Relaxed structures: Fm-3m CaF2(111) on Fdd2 PtF4(110)

6 cells of CaF2(111) on 2 of PtF4(110), with [1-21] along [1-10]; the film is strained by +0.2% and −3.9% in the plane and +2.1% along its normal. The learned potential PET-MAD placed the film on the substrate, for up to three pairs of terminations. DFT then relaxed up to 6 Å on each side of the interface, with the rest of the substrate held and the rest of the film rigid, and the same atoms of each slab alone.

The slab of Fdd2 PtF4(110) alone (96 F and 24 Pt atoms), relaxed in r2SCAN+rVV10:
120
Lattice="0 6.659 0 -11.0672 0 0 0 0 33.6" pbc="T T F"
F -6.943 5.756 6.507
F -1.41 5.756 6.507
F -7.829 2.821 6.573
F -2.295 2.821 6.573
F -8.377 0.705 8.121
F -2.844 0.705 8.121
F -5.642 0.717 8.186
F -0.108 0.717 8.186
Pt -8.298 2.653 8.343
Pt -2.765 2.653 8.343
Pt -6.902 5.995 8.363
Pt -1.369 5.995 8.363
F -8.369 4.604 8.545
F -2.835 4.604 8.545
F -5.625 4.63 8.554
F -0.091 4.63 8.554
F -7.223 2.447 9.885
F -1.69 2.447 9.885
F -9.685 2.502 9.89
F -4.152 2.502 9.89
F -9.796 6.308 10.448
F -6.971 6.281 10.375
F -4.262 6.308 10.448
F -1.438 6.281 10.375
F -5.623 4.179 11.532
F -0.09 4.179 11.532
F -8.416 4.175 11.595
F -2.882 4.175 11.595
Pt -9.681 2.809 11.814
Pt -4.147 2.809 11.814
Pt -5.553 6.125 11.797
Pt -0.019 6.125 11.797
F -5.627 1.418 12.023
F -0.093 1.418 12.023
F -8.407 1.461 12.102
F -2.873 1.461 12.102
F -9.822 5.939 13.186
F -7.036 5.945 13.195
F -4.288 5.939 13.186
F -1.502 5.945 13.195
F -9.803 3.153 13.751
F -7.055 3.159 13.759
F -4.269 3.153 13.751
F -1.521 3.159 13.759
F -8.419 0.995 14.878
F -5.671 0.986 14.873
F -2.886 0.995 14.878
F -0.138 0.986 14.873
Pt -8.33 2.948 15.136
Pt -2.796 2.948 15.136
Pt -6.946 6.277 15.136
Pt -1.413 6.277 15.136
F -8.419 4.901 15.394
F -5.671 4.91 15.4
F -2.886 4.901 15.394
F -0.138 4.91 15.4
F -9.803 2.743 16.522
F -7.055 2.737 16.513
F -4.269 2.743 16.522
F -1.521 2.737 16.513
F -9.822 6.616 17.086
F -7.036 6.61 17.078
F -4.288 6.616 17.086
F -1.502 6.61 17.078
F -8.438 4.443 18.2
F -2.905 4.443 18.2
F -5.652 4.452 18.205
F -0.119 4.452 18.205
Pt -9.713 3.075 18.463
Pt -4.18 3.075 18.463
Pt -5.563 6.405 18.463
Pt -0.029 6.405 18.463
F -8.438 1.707 18.727
F -5.652 1.698 18.721
F -2.905 1.707 18.727
F -0.119 1.698 18.721
F -9.822 6.193 19.84
F -7.036 6.199 19.849
F -4.288 6.193 19.84
F -1.502 6.199 19.849
F -9.803 3.408 20.405
F -7.055 3.413 20.413
F -4.269 3.408 20.405
F -1.521 3.413 20.413
F -5.682 1.228 21.502
F -0.142 1.226 21.504
F -8.416 1.252 21.543
F -2.875 1.253 21.544
Pt -8.331 3.204 21.787
Pt -2.797 3.204 21.787
Pt -6.944 6.526 21.777
Pt -1.406 6.525 21.777
F -5.677 5.167 22.03
F -0.137 5.167 22.029
F -8.41 5.15 22.058
F -2.873 5.15 22.059
F -9.773 3.015 23.171
F -7.066 3.008 23.161
F -4.24 3.015 23.169
F -1.53 3.006 23.16
F -7.013 0.18 23.72
F -1.477 0.183 23.717
F -9.977 0.253 23.691
F -4.441 0.252 23.69
F -5.677 4.714 24.935
F -0.141 4.715 24.937
F -8.493 4.727 24.985
F -2.961 4.728 24.985
Pt -5.571 0.006 25.143
Pt -0.041 0.007 25.142
Pt -9.743 3.331 25.172
Pt -4.21 3.331 25.171
F -8.489 1.948 25.398
F -2.957 1.947 25.397
F -5.678 1.952 25.403
F -0.145 1.952 25.405
F -10.172 6.505 26.733
F -4.636 6.503 26.728
F -9.83 3.596 27.029
F -4.296 3.597 27.027

The strained slab of Fm-3m CaF2(111) alone (36 Ca and 72 F atoms), relaxed in r2SCAN+rVV10:
108
Lattice="0 6.659 0 -11.0672 0 0 0 0 30.72" pbc="T T F"
F -8.026 1.496 6.556
F -4.337 1.496 6.556
F -0.647 1.495 6.556
F -9.87 4.825 6.555
F -6.181 4.824 6.556
F -2.492 4.825 6.556
Ca -9.87 2.604 7.39
Ca -6.181 2.604 7.39
Ca -2.492 2.603 7.39
Ca -8.026 5.933 7.39
Ca -4.337 5.933 7.391
Ca -0.648 5.933 7.39
F -9.87 0.399 8.21
F -6.181 0.398 8.21
F -2.492 0.399 8.21
F -8.026 3.728 8.21
F -4.336 3.728 8.21
F -0.648 3.728 8.21
F -9.871 2.569 9.75
F -6.182 2.569 9.75
F -2.493 2.569 9.75
F -8.027 5.899 9.75
F -4.338 5.899 9.75
F -0.648 5.899 9.75
Ca -9.871 0.361 10.569
Ca -6.182 0.361 10.569
Ca -2.493 0.361 10.569
Ca -8.027 3.69 10.569
Ca -4.338 3.69 10.569
Ca -0.649 3.691 10.569
F -8.027 1.483 11.384
F -4.338 1.483 11.384
F -0.648 1.483 11.384
F -9.871 4.812 11.384
F -6.182 4.812 11.384
F -2.493 4.812 11.384
F -9.872 0.324 12.943
F -6.183 0.324 12.943
F -2.493 0.324 12.943
F -8.027 3.653 12.943
F -4.338 3.653 12.943
F -0.649 3.653 12.943
Ca -8.027 1.451 13.76
Ca -4.338 1.451 13.76
Ca -0.649 1.451 13.76
Ca -9.872 4.78 13.76
Ca -6.183 4.78 13.76
Ca -2.494 4.78 13.76
F -9.872 2.578 14.576
F -6.183 2.578 14.576
F -2.493 2.578 14.576
F -8.027 5.907 14.576
F -4.338 5.907 14.576
F -0.649 5.907 14.576
F -8.027 1.433 16.141
F -4.338 1.433 16.141
F -0.649 1.433 16.141
F -9.872 4.763 16.141
F -6.183 4.763 16.141
F -2.493 4.763 16.141
Ca -9.872 2.56 16.958
Ca -6.183 2.56 16.958
Ca -2.494 2.56 16.958
Ca -8.027 5.89 16.958
Ca -4.338 5.89 16.958
Ca -0.649 5.89 16.958
F -9.872 0.358 17.773
F -6.183 0.358 17.773
F -2.493 0.358 17.773
F -8.027 3.688 17.773
F -4.338 3.688 17.773
F -0.649 3.688 17.773
F -9.871 2.528 19.338
F -6.182 2.528 19.338
F -2.493 2.528 19.338
F -8.027 5.858 19.338
F -4.338 5.858 19.338
F -0.649 5.858 19.338
Ca -9.876 0.322 20.162
Ca -6.187 0.322 20.162
Ca -2.498 0.322 20.162
Ca -8.031 3.651 20.162
Ca -4.342 3.651 20.162
Ca -0.653 3.651 20.162
F -8.026 1.446 20.978
F -4.337 1.446 20.978
F -0.648 1.446 20.978
F -9.871 4.776 20.978
F -6.182 4.776 20.978
F -2.493 4.776 20.978
F -9.871 0.282 22.517
F -6.182 0.282 22.517
F -2.493 0.282 22.517
F -8.027 3.612 22.517
F -4.338 3.612 22.517
F -0.649 3.612 22.517
Ca -8.028 1.407 23.345
Ca -4.339 1.407 23.345
Ca -0.65 1.407 23.345
Ca -9.872 4.737 23.345
Ca -6.183 4.737 23.345
Ca -2.494 4.737 23.345
F -9.869 2.512 24.19
F -6.18 2.512 24.19
F -2.491 2.512 24.19
F -8.025 5.841 24.19
F -4.336 5.841 24.19
F -0.647 5.841 24.19
